Relaxed structures from a DFT study of GaEt3 adsorbed on bare bixbyite In2O3(111)

They can include metastable forms and reference structures, such as a clean host or a free molecule. Learned potentials proposed many of the starting structures, and made any amorphous part.

A slab (C6GaH15In48O72), relaxed in r2SCAN+rVV10 with the first 40 atoms held:
142
Lattice="14.3236 0 0 -7.1618 12.4046 0 0 0 29" pbc="T T F"
O -0.072 6.263 5
O 1.769 9.211 5
O -1.705 9.331 5
O 3.417 6.011 5.369
O -3.668 6.436 5.37
O 0.243 12.359 5.369
O 10.505 0.03 5.508
O 8.788 2.981 5.468
O 1.933 3.287 5.507
O 5.347 3.3 5.468
O 7.343 6.12 5.468
O 9.039 9.083 5.508
In -0.003 8.268 5.784
In 6.966 1.944 5.857
In 9.152 5.06 5.857
In 5.36 5.396 5.857
In -1.804 5.543 5.966
In 3.259 8.071 5.965
In -1.462 11.191 5.966
In 10.611 2.016 6.104
In 3.6 2.203 6.105
In 1.517 5.307 6.093
In 7.268 8.181 6.105
In -3.327 8.433 6.094
In 1.802 11.065 6.093
In 0.326 2.225 6.333
In -5.4 11.005 6.333
In 5.066 11.575 6.333
O 1.904 0.682 6.372
O 12.775 1.308 6.37
O 6.798 10.41 6.373
O 5.116 0.781 6.595
O 11.085 4.04 6.595
O 5.277 7.579 6.595
O -0.346 4.232 6.854
O 3.665 9.989 6.854
O -3.326 10.585 6.854
O 1.596 7.308 7.069
O -1.633 7.364 7.07
O 0.03 10.133 7.069
O 7.222 2.205 7.951
O 5.458 5.05 7.955
O 8.81 5.155 7.958
O 10.521 1.816 8.233
O 3.468 2.382 8.231
O 7.485 8.204 8.236
O 1.93 4.872 8.369
O -3.923 8.292 8.364
O 1.979 11.642 8.37
O 0.308 1.988 8.471
O -5.599 11.141 8.465
O 5.274 11.675 8.473
In 5.347 1.291 8.75
In 2.044 0.824 8.834
In 12.581 1.358 8.834
In 10.531 3.988 8.755
In 5.605 7.123 8.755
In 6.849 10.219 8.82
In -0.001 4.138 8.978
In 7.164 4.132 8.97
In -3.588 10.335 8.969
In 3.568 10.329 8.981
In 1.737 6.916 9.124
In -2.052 7.439 9.116
In 0.3 10.456 9.122
In 8.716 1.145 9.183
In 3.794 4.276 9.175
In 8.971 6.977 9.193
O -0.32 6.275 9.486
O 1.888 8.997 9.489
O -1.59 9.526 9.46
O -1.933 3.399 9.584
O 5.18 9.028 9.594
O -3.255 12.377 9.581
O 6.825 0.084 9.698
O 10.847 5.883 9.717
O 3.815 6.449 9.715
O 5.518 3.113 9.982
O 8.869 3.22 9.986
O 7.106 6.069 9.985
O 1.627 0.901 10.885
O 12.716 0.953 10.885
O 7.14 10.548 10.868
O 0.344 4.04 11.105
O -3.848 10.09 11.09
O 3.487 10.645 11.128
O 9.051 0.686 11.33
O 3.233 4.187 11.318
O 9.204 7.484 11.361
O 1.57 6.974 11.504
O 0.325 10.296 11.452
In -0.318 6.044 11.628
O -1.895 7.588 11.592
In -1.778 9.672 11.596
In 2.044 9.113 11.65
In 7.05 0.085 11.828
In 10.723 6.064 11.847
In 3.685 6.192 11.826
In 5.375 9.622 11.823
In -1.527 2.961 11.857
In -3.839 12.238 11.86
In 11.055 0.188 11.993
In 1.796 2.72 11.99
In 8.622 9.479 11.981
In 8.963 2.865 12.085
In 5.17 3.189 12.082
In 7.353 6.312 12.083
In 0.001 0.002 12.164
O -1.938 4.979 12.44
O -1.883 11.586 12.447
O 6.981 2.139 12.476
O 8.973 4.963 12.479
O 5.529 5.273 12.466
O 3.848 8.197 12.478
O 3.661 1.827 12.594
O 10.901 2.248 12.592
O 6.904 8.311 12.556
O 5.395 11.453 12.949
O 0.062 2.005 12.954
O -5.465 11.336 12.952
H 2.006 11.397 13.384
H 0.629 9.295 13.761
H 2.901 5.557 13.906
H 0.484 6.746 13.913
C 1.552 9.481 14.328
Ga 3.175 8.192 14.377
C 1.84 10.984 14.389
H 0.63 5.121 14.623
C 2.505 6.298 14.629
C 0.981 6.155 14.696
H 1.018 11.557 14.833
H 6.136 7.429 14.877
H 5.099 9.737 14.981
H 2.745 11.199 14.963
H 1.256 9.147 15.335
C 4.641 8.881 15.49
H 2.945 5.936 15.565
H 0.593 6.553 15.636
C 5.696 7.817 15.799
H 5.272 6.97 16.345
H 6.516 8.215 16.403
H 4.221 9.28 16.421

A slab (C6GaH15In48O72), relaxed in r2SCAN+rVV10 with the first 40 atoms held:
142
Lattice="14.3236 0 0 -7.1618 12.4046 0 0 0 29" pbc="T T F"
O -0.072 6.263 5
O 1.769 9.211 5
O -1.705 9.331 5
O 3.417 6.011 5.369
O -3.668 6.436 5.37
O 0.243 12.359 5.369
O 10.505 0.03 5.508
O 8.788 2.981 5.468
O 1.933 3.287 5.507
O 5.347 3.3 5.468
O 7.343 6.12 5.468
O 9.039 9.083 5.508
In -0.003 8.268 5.784
In 6.966 1.944 5.857
In 9.152 5.06 5.857
In 5.36 5.396 5.857
In -1.804 5.543 5.966
In 3.259 8.071 5.965
In -1.462 11.191 5.966
In 10.611 2.016 6.104
In 3.6 2.203 6.105
In 1.517 5.307 6.093
In 7.268 8.181 6.105
In -3.327 8.433 6.094
In 1.802 11.065 6.093
In 0.326 2.225 6.333
In -5.4 11.005 6.333
In 5.066 11.575 6.333
O 1.904 0.682 6.372
O 12.775 1.308 6.37
O 6.798 10.41 6.373
O 5.116 0.781 6.595
O 11.085 4.04 6.595
O 5.277 7.579 6.595
O -0.346 4.232 6.854
O 3.665 9.989 6.854
O -3.326 10.585 6.854
O 1.596 7.308 7.069
O -1.633 7.364 7.07
O 0.03 10.133 7.069
O 7.215 2.203 7.956
O 5.452 5.05 7.956
O 8.807 5.159 7.955
O 10.521 1.814 8.235
O 3.468 2.386 8.232
O 7.491 8.2 8.233
O 1.926 4.866 8.371
O -3.914 8.296 8.369
O 1.977 11.645 8.366
O 0.294 1.977 8.474
O -5.595 11.137 8.467
O 5.285 11.676 8.467
In 5.602 7.118 8.749
In 2.046 0.826 8.817
In 5.347 1.29 8.755
In 10.53 3.986 8.755
In 6.854 10.215 8.811
In 12.569 1.342 8.872
In -0.006 4.128 8.976
In 7.159 4.138 8.97
In -3.579 10.336 8.973
In 3.577 10.35 8.978
In 1.736 6.912 9.119
In -2.049 7.442 9.119
In 0.308 10.458 9.119
In 8.713 1.151 9.181
In 3.788 4.281 9.189
In 8.974 6.976 9.191
O -0.313 6.277 9.482
O 1.888 8.999 9.486
O -1.569 9.531 9.477
O -1.936 3.384 9.597
O 5.182 9.027 9.564
O -3.256 12.378 9.576
O 6.819 0.063 9.706
O 10.854 5.879 9.712
O 3.8 6.452 9.71
O 5.507 3.119 9.983
O 8.862 3.239 9.979
O 7.099 6.074 9.986
O 1.632 0.913 10.866
O 12.672 0.908 10.933
O 7.12 10.543 10.868
O 0.338 4.035 11.096
O -3.836 10.09 11.094
O 3.53 10.689 11.109
O 9.025 0.721 11.3
O 9.207 7.489 11.347
O 3.23 4.225 11.35
In -0.33 6.043 11.619
O 1.543 6.966 11.582
O -1.907 7.588 11.576
In 2.097 9.111 11.623
In -1.759 9.669 11.612
O 0.364 10.268 11.551
In 7.059 0.094 11.841
In 10.721 6.064 11.843
In 3.699 6.245 11.84
In 5.366 9.562 11.791
In -3.829 12.243 11.847
In -1.538 2.954 11.858
In 1.796 2.731 11.982
In 8.626 9.483 11.976
In 0.019 0.011 12.113
In 10.976 0.184 12.095
In 8.943 2.881 12.079
In 5.162 3.21 12.086
In 7.354 6.318 12.088
O -1.936 4.982 12.442
O 3.824 8.231 12.416
O -1.875 11.592 12.435
O 6.964 2.156 12.47
O 8.97 4.975 12.482
O 5.527 5.29 12.475
O 3.657 1.833 12.577
O 10.889 2.285 12.57
O 6.922 8.311 12.569
O 0.061 1.997 12.936
O -5.462 11.348 12.931
O 5.463 11.396 12.982
H 1.993 11.648 13.31
C 2.553 11.829 14.244
H 9.594 1.591 14.537
H 2.878 8.691 14.848
H 5.376 8.996 14.763
H 2.265 10.932 14.811
Ga 4.615 11.426 14.767
H 8.085 0.747 14.944
C 9.177 0.672 14.958
H 12.495 1.459 14.974
H 0.312 0.063 15.142
C 4.769 9.574 15.47
C 12.571 0.598 15.648
C 3.469 8.827 15.759
C 14.035 0.342 16.013
H 9.484 0.668 16.006
H 3.649 7.827 16.168
H 5.368 9.636 16.386
H 11.999 0.861 16.543
H 0.187 1.225 16.451
H 2.842 9.357 16.483
H 6.968 11.933 16.737

A slab (C6GaH15In48O72), relaxed in r2SCAN+rVV10 with the first 40 atoms held:
142
Lattice="14.3236 0 0 -7.1618 12.4046 0 0 0 29" pbc="T T F"
O -0.072 6.263 5
O 1.769 9.211 5
O -1.705 9.331 5
O 3.417 6.011 5.369
O -3.668 6.436 5.37
O 0.243 12.359 5.369
O 10.505 0.03 5.508
O 8.788 2.981 5.468
O 1.933 3.287 5.507
O 5.347 3.3 5.468
O 7.343 6.12 5.468
O 9.039 9.083 5.508
In -0.003 8.268 5.784
In 6.966 1.944 5.857
In 9.152 5.06 5.857
In 5.36 5.396 5.857
In -1.804 5.543 5.966
In 3.259 8.071 5.965
In -1.462 11.191 5.966
In 10.611 2.016 6.104
In 3.6 2.203 6.105
In 1.517 5.307 6.093
In 7.268 8.181 6.105
In -3.327 8.433 6.094
In 1.802 11.065 6.093
In 0.326 2.225 6.333
In -5.4 11.005 6.333
In 5.066 11.575 6.333
O 1.904 0.682 6.372
O 12.775 1.308 6.37
O 6.798 10.41 6.373
O 5.116 0.781 6.595
O 11.085 4.04 6.595
O 5.277 7.579 6.595
O -0.346 4.232 6.854
O 3.665 9.989 6.854
O -3.326 10.585 6.854
O 1.596 7.308 7.069
O -1.633 7.364 7.07
O 0.03 10.133 7.069
O 7.214 2.204 7.954
O 5.454 5.049 7.956
O 8.808 5.158 7.955
O 10.52 1.814 8.233
O 3.469 2.384 8.233
O 7.491 8.204 8.234
O 1.927 4.866 8.371
O -3.916 8.294 8.368
O 1.976 11.641 8.364
O 0.303 1.983 8.471
O -5.6 11.137 8.47
O 5.28 11.678 8.468
In 2.046 0.825 8.823
In 5.347 1.288 8.756
In 12.578 1.351 8.845
In 10.529 3.987 8.755
In 5.603 7.119 8.75
In 6.85 10.218 8.823
In -0.004 4.132 8.977
In 7.159 4.138 8.971
In -3.582 10.334 8.973
In 3.574 10.335 8.973
In 1.737 6.912 9.12
In -2.05 7.441 9.118
In 0.306 10.454 9.124
In 8.707 1.148 9.173
In 3.79 4.279 9.188
In 8.972 6.976 9.192
O -0.312 6.278 9.485
O 1.887 8.993 9.493
O -1.576 9.529 9.475
O -1.936 3.388 9.59
O 5.184 9.026 9.567
O -3.257 12.375 9.577
O 6.819 0.065 9.708
O 10.852 5.88 9.714
O 3.802 6.449 9.707
O 5.51 3.116 9.985
O 8.863 3.233 9.979
O 7.1 6.072 9.986
O 1.632 0.908 10.873
O 12.708 0.927 10.904
O 7.105 10.552 10.887
O 0.339 4.034 11.098
O -3.844 10.09 11.095
O 3.523 10.68 11.098
O 9.032 0.71 11.292
O 3.233 4.22 11.348
O 9.205 7.488 11.35
O 0.357 10.27 11.526
In -0.329 6.043 11.622
O 1.543 6.964 11.59
O -1.908 7.585 11.579
In 2.088 9.108 11.641
In -1.765 9.666 11.61
In 7.066 0.079 11.847
In 10.72 6.066 11.845
In 3.705 6.238 11.835
In 5.358 9.571 11.812
In -1.531 2.958 11.858
In -3.831 12.239 11.852
In 11.005 0.197 11.99
In 1.8 2.729 11.982
In 8.619 9.481 11.981
In 0.014 0.012 12.137
In 8.949 2.877 12.078
In 5.17 3.2 12.088
In 7.354 6.316 12.089
O -1.938 4.979 12.44
O 3.832 8.22 12.404
O -1.877 11.585 12.438
O 6.977 2.142 12.474
O 8.973 4.97 12.477
O 5.532 5.279 12.473
O 3.661 1.83 12.576
O 10.89 2.259 12.562
O 6.916 8.31 12.561
O 0.065 2 12.942
O -5.468 11.346 12.94
O 5.395 11.445 12.984
H 2.132 11.676 13.299
H 2.436 9.215 14.141
C 2.489 11.41 14.311
H 0.828 9.948 14.432
C 1.901 10.032 14.648
H 4.913 8.912 14.808
Ga 4.52 11.449 14.812
H 12.842 1.326 14.877
H 7.213 10.06 14.886
H 2.034 12.174 14.952
H 10.433 1.952 15.221
C 5.152 9.711 15.522
C 12.227 0.781 15.604
H 2.032 9.809 15.709
C 6.66 9.753 15.78
C 11.065 1.664 16.065
H 7.06 8.782 16.089
H 12.894 0.57 16.447
H 4.619 9.454 16.445
H 11.41 2.59 16.535
H 6.91 10.474 16.563
H 10.427 1.155 16.794

A slab (C6GaH15In48O72), relaxed in r2SCAN+rVV10 with the first 40 atoms held:
142
Lattice="14.3236 0 0 -7.1618 12.4046 0 0 0 29" pbc="T T F"
O -0.072 6.263 5
O 1.769 9.211 5
O -1.705 9.331 5
O 3.417 6.011 5.369
O -3.668 6.436 5.37
O 0.243 12.359 5.369
O 10.505 0.03 5.508
O 8.788 2.981 5.468
O 1.933 3.287 5.507
O 5.347 3.3 5.468
O 7.343 6.12 5.468
O 9.039 9.083 5.508
In -0.003 8.268 5.784
In 6.966 1.944 5.857
In 9.152 5.06 5.857
In 5.36 5.396 5.857
In -1.804 5.543 5.966
In 3.259 8.071 5.965
In -1.462 11.191 5.966
In 10.611 2.016 6.104
In 3.6 2.203 6.105
In 1.517 5.307 6.093
In 7.268 8.181 6.105
In -3.327 8.433 6.094
In 1.802 11.065 6.093
In 0.326 2.225 6.333
In -5.4 11.005 6.333
In 5.066 11.575 6.333
O 1.904 0.682 6.372
O 12.775 1.308 6.37
O 6.798 10.41 6.373
O 5.116 0.781 6.595
O 11.085 4.04 6.595
O 5.277 7.579 6.595
O -0.346 4.232 6.854
O 3.665 9.989 6.854
O -3.326 10.585 6.854
O 1.596 7.308 7.069
O -1.633 7.364 7.07
O 0.03 10.133 7.069
O 7.218 2.197 7.957
O 5.447 5.047 7.955
O 8.805 5.146 7.955
O 10.517 1.814 8.233
O 3.468 2.384 8.235
O 7.487 8.203 8.234
O 1.931 4.865 8.369
O -3.914 8.295 8.363
O 1.979 11.642 8.371
O 0.311 1.986 8.47
O -5.598 11.14 8.467
O 5.289 11.675 8.472
In 2.045 0.824 8.824
In 5.35 1.291 8.751
In 12.58 1.36 8.822
In 10.53 3.989 8.759
In 5.601 7.124 8.755
In 6.861 10.216 8.852
In -0.003 4.135 8.973
In 7.155 4.13 8.969
In -3.588 10.332 8.972
In 3.581 10.336 8.975
In 1.737 6.908 9.118
In -2.052 7.44 9.121
In 0.304 10.454 9.119
In 8.717 1.143 9.191
In 3.79 4.281 9.192
In 8.97 6.967 9.176
O -0.31 6.276 9.476
O 1.877 8.994 9.481
O -1.578 9.541 9.483
O -1.933 3.397 9.577
O 5.189 9.034 9.589
O -3.252 12.379 9.571
O 6.83 0.067 9.711
O 10.853 5.877 9.717
O 3.801 6.456 9.714
O 5.509 3.112 9.986
O 8.863 3.214 9.987
O 7.085 6.056 9.977
O 1.626 0.874 10.885
O 12.712 0.96 10.872
O 7.167 10.534 10.911
O 0.338 4.03 11.095
O -3.863 10.118 11.096
O 3.492 10.681 11.096
O 9.184 7.468 11.291
O 9.043 0.689 11.351
O 3.228 4.224 11.35
O -1.907 7.587 11.543
In -0.333 6.042 11.611
O 1.541 6.957 11.576
In 2.088 9.096 11.617
In -1.774 9.666 11.62
O 0.356 10.26 11.577
In 7.059 0.085 11.841
In 3.703 6.25 11.845
In -3.815 12.252 11.817
In -1.531 2.969 11.852
In 10.713 6.095 11.861
In 5.358 9.598 11.855
In 11.052 0.194 11.982
In 1.795 2.721 11.978
In 8.65 9.419 12.016
In 14.297 0.005 12.131
In 8.959 2.877 12.089
In 5.169 3.207 12.087
In 7.348 6.306 12.076
O -1.943 4.99 12.437
O 3.81 8.235 12.441
O -1.879 11.593 12.427
O 6.976 2.147 12.474
O 8.971 4.971 12.477
O 5.524 5.281 12.478
O 3.663 1.828 12.557
O 10.901 2.256 12.578
O 6.902 8.292 12.553
O 0.063 1.996 12.938
O 5.388 11.459 12.941
O -5.464 11.367 12.99
H -3.587 8.623 13.34
H 9.338 7.868 14.119
C -4.245 8.676 14.224
Ga -5.07 10.539 14.786
H -2.88 11.885 14.791
H 2.334 1.151 14.898
H 6.717 10.7 15.009
H 7.056 8.22 15.11
H -2.924 7.366 15.411
C -3.37 8.364 15.456
C -3.707 11.78 15.504
H -2.564 9.093 15.554
C 7.491 10.279 15.661
C 2.819 0.739 15.788
C 7.138 8.832 16.012
H 3.553 1.48 16.123
H -3.956 8.413 16.377
H -3.269 11.373 16.421
H 6.181 8.759 16.537
H 2.051 0.667 16.562
H 7.484 10.898 16.566
H 7.89 8.369 16.659
